Relaxed structures: P63/mmc Sr(0001) on P41212 SiO2(101)

8 cells of Sr(0001) on 3 of SiO2(101), with [11-20] along [10-1]; the film is strained by +0.3% and −1.1% in the plane and +0.1% along its normal. The learned potential PET-MAD placed the film on the substrate, for up to three pairs of terminations. DFT then relaxed up to 6 Å on each side of the interface, with the rest of the substrate held and the rest of the film rigid, and the same atoms of each slab alone.

The interface (O120Si60Sr32), relaxed in r2SCAN+rVV10:
212
Lattice="0 8.4577 0 -14.861 0 0 0 0 44.8" pbc="T T F"
O -10.954 5.023 6.576
O -6 5.023 6.576
O -1.046 5.023 6.576
O -10.94 7.579 7.729
O -5.987 7.579 7.729
O -1.033 7.579 7.729
Si -10.653 5.911 7.791
Si -5.699 5.911 7.791
Si -0.746 5.911 7.791
O -14.038 5.942 8.331
O -9.085 5.942 8.331
O -4.131 5.942 8.331
O -12.744 0.856 8.541
O -7.79 0.856 8.541
O -2.837 0.856 8.541
O -10.305 1.629 8.541
O -5.351 1.629 8.541
O -0.398 1.629 8.541
Si -13.752 2.041 8.648
Si -8.799 2.041 8.648
Si -3.845 2.041 8.648
Si -11.224 0.254 8.777
Si -6.271 0.254 8.777
Si -1.317 0.254 8.777
O -13.29 3.469 8.994
O -8.336 3.469 8.994
O -3.382 3.469 8.994
O -11.535 5.465 9.152
O -6.581 5.465 9.152
O -1.627 5.465 9.152
Si -13.081 5.123 9.285
Si -8.128 5.123 9.285
Si -3.174 5.123 9.285
O -11.072 8.297 10.319
O -6.119 8.297 10.319
O -1.165 8.297 10.319
O -13.54 5.317 10.81
O -8.586 5.317 10.81
O -3.632 5.317 10.81
Si -10.874 0.318 11.857
Si -5.92 0.318 11.857
Si -0.966 0.318 11.857
O -11.208 1.9 11.859
O -6.254 1.9 11.859
O -1.3 1.9 11.859
O -14.292 0.077 12.289
O -9.338 0.077 12.289
O -4.385 0.077 12.289
Si -13.897 4.868 12.299
Si -8.943 4.868 12.299
Si -3.989 4.868 12.299
O -10.476 4.381 12.392
O -5.523 4.381 12.392
O -0.569 4.381 12.392
O -12.953 3.646 12.765
O -7.999 3.646 12.765
O -3.046 3.646 12.765
Si -11.42 3.158 12.858
Si -6.466 3.158 12.858
Si -1.513 3.158 12.858
O -11.815 7.95 12.869
O -6.862 7.95 12.869
O -1.908 7.95 12.869
O -13.687 6.131 13.278
O -8.733 6.131 13.278
O -3.779 6.131 13.278
Si -13.348 7.708 13.303
Si -8.395 7.708 13.303
Si -3.441 7.708 13.303
O -11.082 2.687 14.364
O -6.128 2.687 14.364
O -1.174 2.687 14.364
O -13.559 8.242 14.809
O -8.605 8.242 14.809
O -3.651 8.242 14.809
Si -10.872 3.22 15.87
Si -5.918 3.22 15.87
Si -0.964 3.22 15.87
O -11.21 4.797 15.894
O -6.256 4.797 15.894
O -1.302 4.797 15.894
O -14.292 2.978 16.304
O -9.338 2.978 16.304
O -4.385 2.978 16.304
Si -13.897 7.77 16.314
Si -8.943 7.77 16.314
Si -3.989 7.77 16.314
O -10.476 7.282 16.407
O -5.523 7.282 16.407
O -0.569 7.282 16.407
O -12.953 6.547 16.78
O -7.999 6.547 16.78
O -3.046 6.547 16.78
O -11.815 2.393 16.884
O -6.862 2.393 16.884
O -1.908 2.393 16.884
Si -11.42 6.06 16.874
Si -6.466 6.06 16.874
Si -1.513 6.06 16.874
O -13.687 0.575 17.293
O -8.733 0.575 17.293
O -3.779 0.575 17.293
Si -13.348 2.152 17.318
Si -8.395 2.152 17.318
Si -3.441 2.152 17.318
O -11.082 5.588 18.379
O -6.128 5.588 18.379
O -1.174 5.588 18.379
O -13.559 2.685 18.824
O -8.605 2.685 18.824
O -3.651 2.685 18.824
Si -10.872 6.121 19.885
Si -5.918 6.121 19.885
Si -0.964 6.121 19.885
O -11.21 7.698 19.91
O -6.256 7.698 19.91
O -1.302 7.698 19.91
Si -13.897 2.213 20.329
Si -8.943 2.213 20.329
Si -3.989 2.213 20.329
O -14.292 5.88 20.319
O -9.338 5.88 20.319
O -4.385 5.88 20.319
O -10.476 1.726 20.422
O -5.523 1.726 20.422
O -0.569 1.726 20.422
O -12.953 0.991 20.796
O -7.999 0.991 20.796
O -3.046 0.991 20.796
Si -11.42 0.503 20.889
Si -6.466 0.503 20.889
Si -1.513 0.503 20.889
O -11.815 5.295 20.899
O -6.862 5.295 20.899
O -1.908 5.295 20.899
O -13.693 3.482 21.312
O -8.73 3.469 21.308
O -3.789 3.477 21.306
Si -8.396 5.042 21.325
Si -3.438 5.049 21.349
Si -13.343 5.056 21.345
O -6.201 0.025 22.405
O -1.216 0.032 22.397
O -11.073 0.069 22.393
O -8.649 5.538 22.84
O -3.589 5.527 22.889
O -13.45 5.602 22.867
Si -5.809 0.633 23.838
Si -10.751 0.697 23.835
Si -0.85 0.695 23.819
O -1.081 2.291 23.789
O -6.017 2.222 23.895
O -11.058 2.281 23.909
O -4.274 0.202 24.102
O -14.149 0.332 24.082
O -9.186 0.38 24.149
Si -8.802 5.068 24.368
Si -3.797 5.081 24.431
Si -13.759 5.206 24.4
O -0.439 4.758 24.524
O -5.328 4.653 24.688
O -7.785 3.921 24.834
O -10.317 4.668 24.803
O -11.634 8.312 24.914
O -2.842 3.873 24.956
O -12.831 3.986 24.975
O -6.728 8.36 25.003
O -1.79 8.454 24.963
Si -1.223 3.384 25.063
Si -11.271 3.333 25.214
Si -6.239 3.316 25.156
O -8.564 6.439 25.25
Si -13.228 8.148 25.245
Si -8.321 8.059 25.259
Si -3.34 8.051 25.264
O -3.443 6.41 25.353
O -13.504 6.524 25.358
O -3.791 0.113 26.724
O -13.539 0.374 26.651
O -8.677 0.014 26.768
Sr -13.749 2.698 27.257
Sr -10.035 6.217 27.38
Sr -2.922 2.294 27.519
Sr -6.288 0.359 27.61
Sr -10.025 1.719 27.895
Sr -3.105 6.533 28.072
Sr -6.567 4.279 28.222
Sr -13.917 7.139 28.235
Sr -11.809 4.478 31.069
Sr -0.675 2.289 31.196
Sr -8.081 6.67 31.249
Sr -11.837 0.235 31.433
Sr -4.437 0.299 31.38
Sr -4.348 4.427 31.444
Sr -8.084 2.4 31.482
Sr -0.791 6.525 31.629
Sr -14.283 0.223 34.866
Sr -6.852 0.223 34.866
Sr -10.568 2.337 34.866
Sr -3.137 2.337 34.866
Sr -14.283 4.452 34.866
Sr -6.852 4.452 34.866
Sr -10.568 6.566 34.866
Sr -3.137 6.566 34.866
Sr -11.838 0.226 38.319
Sr -4.407 0.226 38.319
Sr -8.123 2.34 38.319
Sr -0.692 2.34 38.319
Sr -11.838 4.455 38.319
Sr -4.407 4.455 38.319
Sr -8.123 6.569 38.319
Sr -0.692 6.569 38.319

The strained slab of P63/mmc Sr(0001) alone (Sr32), relaxed in r2SCAN+rVV10:
32
Lattice="0 8.4577 0 -14.861 0 0 0 0 24" pbc="T T F"
Sr -14.437 0.264 6.787
Sr -7.007 0.268 6.798
Sr -10.723 2.379 6.791
Sr -3.29 2.377 6.794
Sr -14.438 4.494 6.793
Sr -7.007 4.495 6.79
Sr -10.722 6.608 6.787
Sr -3.293 6.607 6.78
Sr -11.994 0.255 10.243
Sr -4.556 0.258 10.248
Sr -8.271 2.374 10.247
Sr -0.842 2.375 10.244
Sr -11.993 4.487 10.244
Sr -4.558 4.487 10.245
Sr -8.28 6.603 10.245
Sr -0.854 6.602 10.236
Sr -14.367 0.248 13.767
Sr -6.937 0.248 13.767
Sr -10.652 2.363 13.767
Sr -3.221 2.363 13.767
Sr -14.367 4.477 13.767
Sr -6.937 4.477 13.767
Sr -10.652 6.591 13.767
Sr -3.221 6.591 13.767
Sr -11.922 0.251 17.22
Sr -4.492 0.251 17.22
Sr -8.207 2.366 17.22
Sr -0.777 2.366 17.22
Sr -11.922 4.48 17.22
Sr -4.492 4.48 17.22
Sr -8.207 6.594 17.22
Sr -0.777 6.594 17.22
